Relaxed structures from a DFT study of gaseous ZnMe(tBu); name: (tert-butyl)(methyl)zinc

They can include metastable forms and fragments. An ion may have rearranged or come apart. Learned potentials proposed many of the starting structures.

The neutral form of ZnMe(tBu) (5 C, 12 H and 1 Zn atoms, singlet), relaxed in ωB97X-D3(BJ):
18
pbc="F F F"
Zn 0.327 0.2 1.29
C 0.798 0.49 3.155
H 1.891 0.541 3.29
H 0.422 -0.325 3.796
H 0.372 1.434 3.535
C -0.965 1.101 -1.122
C -0.151 -0.093 -0.599
C 1.125 -0.241 -1.443
C -0.993 -1.372 -0.731
H -0.398 2.047 -1.067
H -1.904 1.243 -0.561
H -1.242 0.951 -2.185
H 1.76 0.66 -1.398
H 0.872 -0.407 -2.509
H 1.74 -1.099 -1.119
H -0.448 -2.267 -0.384
H -1.934 -1.312 -0.156
H -1.271 -1.551 -1.789

The cation of ZnMe(tBu) (5 C, 12 H and 1 Zn atoms, charge +1, doublet), relaxed in ωB97X-D3(BJ):
18
pbc="F F F"
Zn 0.314 0.188 1.238
C 0.784 0.47 3.095
H 1.877 0.57 3.168
H 0.439 -0.396 3.678
H 0.291 1.389 3.444
C -0.974 1.147 -1.089
C -0.209 -0.125 -0.825
C 1.17 -0.237 -1.423
C -1.008 -1.397 -0.693
H -0.357 2.053 -0.987
H -1.884 1.24 -0.475
H -1.312 1.117 -2.145
H 1.765 0.684 -1.317
H 1.047 -0.404 -2.513
H 1.74 -1.099 -1.041
H -0.414 -2.245 -0.319
H -1.918 -1.275 -0.084
H -1.35 -1.68 -1.71

The anion of ZnMe(tBu) (5 C, 12 H and 1 Zn atoms, charge -1, doublet), relaxed in ωB97X-D3(BJ):
18
pbc="F F F"
Zn 0.909 -0.379 1.295
C 0.239 0.397 3.039
H 0.781 0.007 3.916
H -0.839 0.18 3.179
H 0.356 1.5 3.034
C 0.061 1.286 -0.917
C 0.146 -0.211 -0.605
C 0.954 -0.911 -1.696
C -1.271 -0.793 -0.57
H 1.062 1.755 -0.951
H -0.531 1.833 -0.16
H -0.419 1.476 -1.906
H 1.984 -0.518 -1.754
H 0.486 -0.779 -2.7
H 1.038 -1.995 -1.507
H -1.264 -1.875 -0.346
H -1.9 -0.303 0.196
H -1.792 -0.668 -1.549
